Relaxed surfaces of Ca2C3 (I-43d)

Miller indices refer to the conventional cell with roughly a = 8.7 Å. A slab's termination, or an adsorbate's site, needn't be the most stable one. Unless it was free, the lattice is the bulk crystal's, which may come from another functional.

A (211) slab (36 C and 24 Ca atoms), relaxed in r2SCAN with the first 20 atoms held:
60
Lattice="7.323 0 0 0 11.9585 0 0 0 24.8241" pbc="T T F"
Ca 4.605 8.291 10.962
Ca 0.944 9.647 10.962
Ca 2.051 2.99 11.353
Ca 5.712 2.99 11.353
C 0.98 0.294 11.523
C 4.642 5.685 11.523
C 0.24 1.2 12.046
C 3.902 4.779 12.046
C 7.083 7.768 12.386
C 3.421 10.169 12.386
C 3.902 1.495 12.556
C 0.24 4.484 12.556
Ca 2.164 6.657 12.688
Ca 5.826 11.281 12.688
C 6.343 8.675 12.91
C 2.681 9.263 12.91
C 4.642 1.495 13.603
C 0.98 4.484 13.603
Ca 2.164 0 13.862
Ca 5.826 5.979 13.862
Ca 2.674 1.864 7.679
Ca 6.336 4.115 7.679
C 4.757 7.216 7.881
Ca 6.795 8.814 7.901
Ca 3.134 9.124 7.901
C 1.096 10.722 7.881
C 5.661 6.461 8.359
C 2 11.477 8.359
C 0.783 2.804 9
C 4.445 3.175 9
Ca 6.989 0.523 9.191
C 4.682 1.926 9.239
C 1.02 4.053 9.239
Ca 3.327 5.456 9.191
C 1.337 7.807 9.164
C 4.999 10.131 9.164
C 2.225 7.597 10.074
C 5.887 10.341 10.074
Ca 7.16 6.027 10.388
Ca 3.499 11.911 10.388
Ca 7.045 2.374 14.197
Ca 3.383 3.606 14.197
C 3.474 6.083 15.119
Ca 0.766 8.813 15.076
Ca 4.427 9.125 15.076
C 7.135 11.855 15.119
C 2.634 7.026 15.23
C 6.296 10.912 15.23
C 6.03 7.532 16.127
C 2.368 10.406 16.127
Ca 4.849 1.104 16.177
Ca 1.187 4.875 16.177
C 2.616 2.45 16.337
C 6.278 3.529 16.337
C 6.928 6.722 16.484
C 3.266 11.216 16.484
C 6.853 2.567 16.931
C 3.191 3.412 16.931
Ca 1.17 0.658 17.065
Ca 4.831 5.321 17.065

A (211) slab (36 C and 24 Ca atoms), relaxed in r2SCAN with the first 20 atoms held:
60
Lattice="7.323 0 0 0 11.9585 0 0 0 24.9851" pbc="T T F"
Ca 3.271 8.969 10.962
Ca 6.933 8.969 10.962
C 5.862 6.274 11.132
C 2.201 11.664 11.132
C 5.122 7.18 11.655
C 1.461 10.758 11.655
C 4.642 1.789 11.995
C 0.98 4.19 11.995
C 1.461 7.474 12.165
C 5.122 10.464 12.165
Ca 7.046 0.678 12.297
Ca 3.385 5.302 12.297
C 3.902 2.695 12.518
C 0.24 3.284 12.518
C 2.201 7.474 13.211
C 5.862 10.464 13.211
Ca 3.385 0 13.471
Ca 7.046 5.979 13.471
Ca 4.605 8.291 14.023
Ca 0.944 9.647 14.023
C 2.252 1.267 7.34
C 5.914 4.712 7.34
Ca 4.325 2.845 7.493
Ca 0.663 3.134 7.493
C 2.96 0.85 8.298
C 6.622 5.13 8.298
Ca 4.572 6.692 8.713
Ca 0.91 11.246 8.713
C 6.214 1.775 8.768
C 2.552 4.204 8.768
C 2.295 7.823 8.824
C 5.956 10.114 8.824
C 1.473 8.737 9.066
C 5.135 9.201 9.066
C 7.082 1.541 9.673
C 3.42 4.438 9.673
Ca 0.98 5.986 9.923
Ca 4.642 11.952 9.923
Ca 2.191 2.23 10.567
Ca 5.852 3.749 10.567
Ca 1.848 3.007 14.443
Ca 5.509 2.972 14.443
C 1.109 0.443 14.475
C 4.77 5.536 14.475
C 7.017 7.682 15.285
C 3.356 10.256 15.285
C 0.283 0.855 15.376
C 3.944 5.124 15.376
Ca 2.119 6.893 15.824
Ca 5.781 11.045 15.824
C 3.555 2 15.933
C 7.216 3.98 15.933
C 6.576 8.68 15.923
C 2.915 9.257 15.923
C 4.515 1.174 16.141
C 0.854 4.806 16.141
Ca 2.286 0.004 16.827
Ca 5.948 5.975 16.827
Ca 6.591 2.036 17.377
Ca 2.929 3.944 17.377

A (310) slab (48 C and 32 Ca atoms), relaxed in r2SCAN with the first 34 atoms held:
80
Lattice="8.4559 0 0 -4.228 13.37 0 0 0 25.3506" pbc="T T F"
C 0 9.754 10.984
Ca 0.479 2.068 11.156
C 6.342 2.542 11.247
C 0 10.97 11.389
Ca 3.749 2.977 11.459
C 0.416 4.679 11.521
C 1.698 4.679 11.521
Ca -2.593 9.662 11.459
Ca 3.749 6.382 11.583
Ca 1.635 13.067 11.583
C 4.228 11.759 11.653
C -2.114 6.817 11.795
Ca 0.479 7.291 11.886
C 4.228 12.975 12.058
C 6.342 2.137 12.463
Ca -1.635 12.764 12.493
C 2.53 8.69 12.858
C 3.812 8.69 12.858
Ca 6.821 4.617 13.223
C 2.114 1.874 13.253
C 4.228 4.406 13.658
Ca 0.479 10.09 13.83
C -2.114 10.564 13.921
Ca 1.635 4.314 14.133
C 4.228 5.622 14.063
Ca 3.749 10.999 14.133
C 0.416 12.701 14.195
C 1.698 12.701 14.195
Ca 7.977 1.034 14.257
C 0 6.411 14.327
Ca 5.863 7.719 14.257
C 2.114 1.469 14.469
Ca 4.707 1.943 14.56
C 0 7.627 14.732
C -1.379 6.367 7.455
C -0.218 5.937 7.642
Ca 2.497 1.748 8.067
Ca 5.031 7.462 8.254
C -2.233 9.881 8.504
C 0.073 1.629 8.552
Ca 6.045 2.017 8.732
C 0.216 2.888 8.739
C 3.977 3.632 8.739
Ca -0.266 8.229 8.828
C 1.764 12.972 8.828
Ca 1.762 5.062 8.874
C 5.071 10.01 9.006
Ca -0.479 11.659 8.997
C 2.004 11.749 9.058
Ca 4.425 12.53 9.096
C 2.853 7.476 9.196
C 4.448 4.634 9.378
Ca -1.477 4.92 9.748
C 2.401 0.034 9.872
C 1.801 7.403 9.902
C 3.213 0.882 10.409
Ca 2.738 9.808 10.409
C -2.038 7.248 10.597
C -2.146 10.067 15.122
C -0.821 3.174 15.325
Ca 2.637 7.601 15.354
C 6.636 3.837 15.808
Ca -1.576 12.497 15.755
C 2.554 10.043 15.988
C 4.36 12.657 16.375
Ca 4.504 4.801 16.636
C 2.084 5.584 16.626
C 1.495 9.723 16.625
Ca -0.388 5.558 16.73
Ca 1.646 12.324 16.718
C 4.997 7.581 16.764
C 1.87 4.363 16.889
Ca -0.748 8.988 16.884
C 8.08 0.325 16.953
C 4.328 0.982 17.043
Ca 1.717 1.962 16.973
C 4.263 2.26 17.123
Ca 4.66 10.129 17.132
C 6.059 7.021 17.155
Ca 6.666 2.186 17.671

A (110) slab (24 C and 16 Ca atoms), relaxed in r2SCAN with the first 15 atoms held:
40
Lattice="7.323 0 0 -2.441 6.9042 0 0 0 26.6842" pbc="T T F"
Ca -0.277 4.787 11.317
C 3.421 0.17 11.7
Ca 4.605 2.509 11.994
Ca 3.385 5.961 11.994
C 2.201 3.622 12.289
Ca 0.944 1.335 12.672
C 1.461 4.145 13.195
C 5.122 4.655 13.489
C -1.461 5.701 13.489
C 5.862 1.033 13.784
Ca 0.944 6.513 14.306
C 5.122 1.556 14.69
Ca -0.39 3.452 14.984
Ca 3.271 3.452 14.984
C 1.461 1.556 15.278
C 3.567 2.111 7.471
C 2.417 1.64 7.631
Ca 5.581 3.37 8.163
C -0.215 5.318 8.367
C 0.606 4.503 8.846
Ca 1.824 6.895 8.796
Ca 0.741 0.262 8.97
C 3.769 5.3 9.428
Ca 2.344 3.07 9.673
C 5.982 1.579 9.867
C 4.604 4.675 10.159
C -0.458 1.953 10.719
C 2.633 0.573 10.772
Ca 4.523 6.556 15.679
C 2.085 0.893 16.199
C 2.113 5.512 16.298
C 5.122 4.117 16.777
C 1.701 4.434 16.878
Ca 4.517 1.48 17.202
C -1.213 3.613 17.416
Ca -0.123 5.865 17.919
Ca 0.848 2.365 18.037
C 6.422 0.438 18.23
Ca 3.573 4.842 18.597
C -2.249 6.811 18.584

A (321) slab (60 C and 40 Ca atoms), relaxed in r2SCAN with the first 40 atoms held:
100
Lattice="7.323 0 0 -2.441 18.2669 0 0 0 27.3721" pbc="T T F"
C 3.902 12.465 11.499
C -2.201 17.031 11.499
C 0.24 13.043 11.61
C 4.642 3.267 11.832
Ca 4.605 5.932 11.774
Ca 3.385 15.066 11.774
Ca 3.385 9.638 11.925
Ca 0.944 7.263 12.03
C 1.461 17.224 12.055
C 3.902 2.278 12.175
C 0.24 1.893 12.62
C -0.24 5.15 13.074
C 0.98 9.717 13.074
Ca -0.277 15.509 13.054
C 2.201 17.026 13.082
Ca 2.164 4.001 13.16
Ca -1.611 12.395 13.416
Ca 2.051 12.395 13.416
C 3.421 7.508 13.527
C 0.98 1.695 13.647
C 6.343 5.941 13.758
C 0.24 10.507 13.758
C 2.681 6.519 13.87
Ca 5.826 8.542 14.034
Ca 4.605 17.675 14.034
C 4.642 15.01 14.092
Ca 5.826 3.114 14.184
Ca 3.385 0.739 14.29
C 3.902 10.7 14.315
C 3.902 14.021 14.435
C 0.24 13.636 14.88
C 3.421 3.193 15.333
Ca 2.164 8.986 15.314
C 4.642 10.502 15.342
C -0.24 16.893 15.333
Ca 2.164 15.744 15.42
Ca 0.83 5.871 15.676
Ca 4.492 5.871 15.676
C 5.862 0.984 15.787
C 0.98 13.438 15.907
Ca 6.219 2.123 7.774
C 5.417 4.348 8.443
C 5.073 0.075 8.689
Ca 4.606 16.894 8.662
C 3.812 14.408 8.843
C 0.824 0.887 8.916
Ca -0.439 7.174 9.038
C 2.754 15.078 9.021
C 4.269 0.986 9.082
Ca 3.211 7.154 9.055
C 5.083 5.323 9.184
C 0.806 2.075 9.394
Ca 3.262 3.284 9.575
C 1.791 10.05 9.591
Ca 2.278 12.563 9.59
Ca 0.949 16.579 9.581
Ca -1.385 13.747 9.804
C 1.316 5.713 9.94
C 1.471 8.852 9.851
C 4.977 8.182 10.43
Ca -0.257 3.892 10.746
C 2.225 5.308 10.763
C -1.533 16.107 10.871
Ca -0.34 10.47 10.982
C 4.794 11.687 11.034
Ca 1.981 0.652 11.24
Ca 5.742 0.687 11.229
C 5.892 8.213 11.333
C 1.125 13.959 11.538
C 2.63 3.847 16.107
C -0.034 8.199 16.101
C -1.081 17.518 16.088
Ca 0.876 1.964 16.177
Ca -0.325 11.06 16.307
C 6.505 4.066 16.406
Ca -1.44 14.874 16.441
C 4.976 0.306 16.451
Ca 3.42 12.451 16.541
C 6.207 8.16 16.789
C 2.819 7.362 17.189
C 1.981 10.416 17.36
Ca 4.659 2.609 17.508
C 6.638 4.383 17.636
Ca 4.327 9.354 17.798
C 3.251 14.715 17.752
C -1.476 12.714 17.853
C 2.497 6.458 18.025
C 2.624 15.801 18.025
Ca 0.742 17.553 18.021
Ca 4.486 17.75 17.978
C 5.331 11.659 18.342
C 1.708 11.032 18.441
Ca 1.591 4.218 18.549
Ca 0.805 8.402 18.466
Ca 1.004 13.493 18.5
C 1.364 1.369 18.606
C 2.524 1.866 18.68
C -1.307 16.184 19.02
C -0.386 15.338 19.212
Ca 4.763 14.094 19.539

A (111) slab (60 C and 40 Ca atoms), relaxed in r2SCAN with the first 40 atoms held:
100
Lattice="11.9585 0 0 5.9792 10.3563 0 0 0 28.3318" pbc="T T F"
Ca 11.958 6.904 12.278
C 7.18 1.033 12.428
Ca 12.636 3.061 12.392
C 3.284 3.622 12.428
C 7.474 5.701 12.428
Ca 8.291 8.239 12.392
Ca 14.948 9.413 12.392
C 1.789 0.693 12.909
C 10.464 1.203 12.909
C 5.685 8.46 12.909
Ca 5.979 3.452 13.499
C 2.695 0.17 13.649
C 10.464 2.249 13.649
Ca 9.647 4.787 13.613
Ca 14.948 5.961 13.613
C 4.779 7.937 13.649
Ca 11.281 9.965 13.613
C 12.253 5.008 14.13
C 10.169 7.597 14.13
C 13.453 8.107 14.13
Ca 0 0 14.719
Ca 8.291 1.335 14.833
Ca 2.99 2.509 14.833
Ca 6.657 6.513 14.833
C 13.159 4.485 14.869
C 9.263 7.074 14.869
C 13.453 9.153 14.869
C 5.685 1.556 15.35
C 7.768 4.145 15.35
C 4.484 4.655 15.35
Ca 11.958 6.904 15.94
C 4.779 1.033 16.09
Ca 11.281 3.061 16.054
C 8.675 3.622 16.09
C 4.484 5.701 16.09
Ca 15.626 8.239 16.054
Ca 8.969 9.413 16.054
C 10.169 0.693 16.571
C 1.495 1.203 16.571
C 6.274 8.46 16.571
Ca 8.008 1.549 7.373
Ca 3.316 2.646 7.373
Ca 6.613 6.161 7.373
C 5.657 1.366 8.076
C 7.947 4.216 8.076
C 4.333 4.774 8.076
C 4.582 0.869 8.532
C 8.915 3.534 8.532
C 4.441 5.954 8.532
Ca 11.342 2.682 8.879
Ca 15.924 8.482 8.879
Ca 8.61 9.549 8.879
C 8.734 0.386 9.396
C 1.946 2.6 9.396
C 7.257 7.371 9.396
Ca 5.979 3.452 9.727
C 9.941 0.456 9.832
C 1.403 1.52 9.832
C 6.594 8.381 9.832
Ca 14.299 5.037 9.866
Ca 9.171 5.811 9.866
Ca 12.405 9.865 9.866
C 11.873 4.803 10.605
C 13.821 7.881 10.605
C 10.181 8.029 10.605
Ca 3.653 1.405 11.131
Ca 8.915 2.461 11.131
C 10.812 4.241 11.053
Ca 5.369 6.49 11.131
C 14.838 7.243 11.053
C 10.225 9.229 11.053
Ca 0 0 11.155
C 6.317 1.523 11.617
C 4.14 4.124 11.617
C 7.481 4.709 11.617
C 9.084 0.261 17.065
C 1.663 2.359 17.065
C 7.19 7.737 17.065
Ca 5.979 3.452 17.177
Ca 14.271 4.74 17.415
Ca 8.928 5.983 17.415
Ca 12.676 9.989 17.415
C 11.665 5.086 17.714
C 13.679 7.559 17.714
C 10.531 8.067 17.714
Ca 0 0 18.197
C 11.024 4.263 18.428
C 14.713 7.416 18.428
C 10.138 9.034 18.428
Ca 3.51 1.119 18.658
Ca 9.234 2.48 18.658
Ca 5.194 6.757 18.658
C 7.022 1.599 19.115
C 3.853 3.475 19.115
C 7.062 5.282 19.115
Ca 11.958 6.904 19.287
C 5.845 1.223 19.368
C 7.977 4.45 19.368
C 4.116 4.683 19.368
Ca 5.979 3.452 20.513

A (411) slab (72 C and 48 Ca atoms), relaxed in r2SCAN with the first 48 atoms held:
120
Lattice="11.9585 0 0 -5.9792 12.6839 0 0 0 27.5361" pbc="T T F"
Ca 9.647 2.274 11.496
C -1.789 7.324 11.548
Ca 6.657 8.616 11.496
Ca 5.979 12.458 11.629
C 1.495 6.908 11.842
C -2.695 8.178 11.85
C 0.294 2.391 12.046
C 4.484 10.004 12.054
Ca 2.99 1.315 12.174
C 1.2 3.246 12.348
C 7.768 3.801 12.544
Ca -0.678 5.092 12.493
Ca 2.312 11.434 12.493
Ca 0 8.935 12.626
C 4.484 3.385 12.839
C 8.675 4.655 12.846
C -0.294 11.552 13.043
C 1.495 6.481 13.05
Ca -2.99 10.476 13.17
C -1.2 12.406 13.345
C 10.169 0.277 13.541
Ca 6.657 1.569 13.489
Ca 3.667 7.911 13.489
Ca 5.979 5.412 13.622
C 9.263 1.132 13.843
C -4.484 12.545 13.835
C 4.484 2.957 14.047
C 6.274 8.029 14.039
Ca -2.99 6.953 14.167
C 7.18 8.883 14.341
Ca 2.312 4.388 14.486
C 1.789 9.438 14.537
Ca 5.302 10.73 14.486
Ca 0 1.889 14.619
C -1.495 9.022 14.832
C 2.695 10.292 14.839
C -0.294 4.505 15.036
C -4.484 12.118 15.043
Ca 8.969 3.429 15.163
C -1.2 5.36 15.338
Ca 3.667 0.864 15.482
C 4.19 5.915 15.534
Ca 0.678 7.206 15.482
Ca 0 11.049 15.615
C 7.474 5.499 15.828
C 3.284 6.769 15.836
C 6.274 0.982 16.032
C -1.495 8.595 16.04
Ca 3.496 3.697 7.52
C 5.876 4.181 7.841
Ca 8.564 2.543 8.033
Ca 2.662 0.271 8.462
C 6.923 4.402 8.504
Ca 5.446 6.614 8.555
C 1.933 5.283 8.709
C 2.818 6.189 8.696
C 7.127 8.6 8.703
Ca 5.883 10.68 8.812
C 0.208 0.548 8.92
C 7.79 7.551 8.97
C 10.914 0.579 9.154
C 10.104 3.834 9.339
Ca 2.776 11.822 9.254
Ca 0.673 3.024 9.449
Ca -2.465 9.285 9.565
C 3.28 2.544 9.692
Ca 0.047 6.758 9.753
C 0.119 9.513 9.892
C 7.703 1.342 9.958
C 4.121 1.599 9.963
C -1.185 4.594 10.107
Ca 8.374 5.579 10.324
Ca 3.046 8.383 10.261
C 1.118 10.117 10.409
Ca -0.622 12.17 10.541
Ca 5.982 3.222 10.593
C -3.065 11.492 10.629
C -4.209 10.914 10.764
C 4.407 10.527 10.87
C 7.534 0.745 11.08
C 5.685 5.883 11.06
Ca 3.01 4.841 11.18
C 4.801 6.794 11.242
C 7.145 1.882 16.246
Ca 3.219 12.624 16.223
C 2.35 2.619 16.517
Ca 5.162 3.66 16.485
Ca -3.594 9.896 16.491
Ca 5.919 7.482 16.65
C 10.198 2.256 16.869
C 7.394 5.019 17.004
C 4.92 10.908 16.959
C 11.145 1.467 17.167
C 2.33 3.712 17.206
C 5.924 10.189 17.279
Ca 2.869 9.257 17.36
C -1.935 11.638 17.364
Ca -5.049 12.572 17.503
Ca -2.281 6.321 17.577
Ca -0.076 3.965 17.708
C 1.888 11.626 18.036
C -2.533 12.577 18.017
C 0.316 6.547 18.063
C 1.069 7.557 18.061
Ca 8.289 2.905 18.344
Ca 5.884 0.412 18.448
Ca 3.024 5.778 18.369
C 7.771 7.838 18.421
C 1.016 10.817 18.446
Ca -0.827 9.252 18.529
C 4.307 7.957 18.869
C -3.197 8.472 18.875
Ca 3.008 2.136 19.043
C 5.543 2.889 19.045
C 4.8 3.935 19.063
C -1.903 4.472 19.35
Ca 6.694 5.575 19.577
Ca 6.271 9.409 19.564
C 4.94 7.275 19.717
C 8.973 4.747 19.916
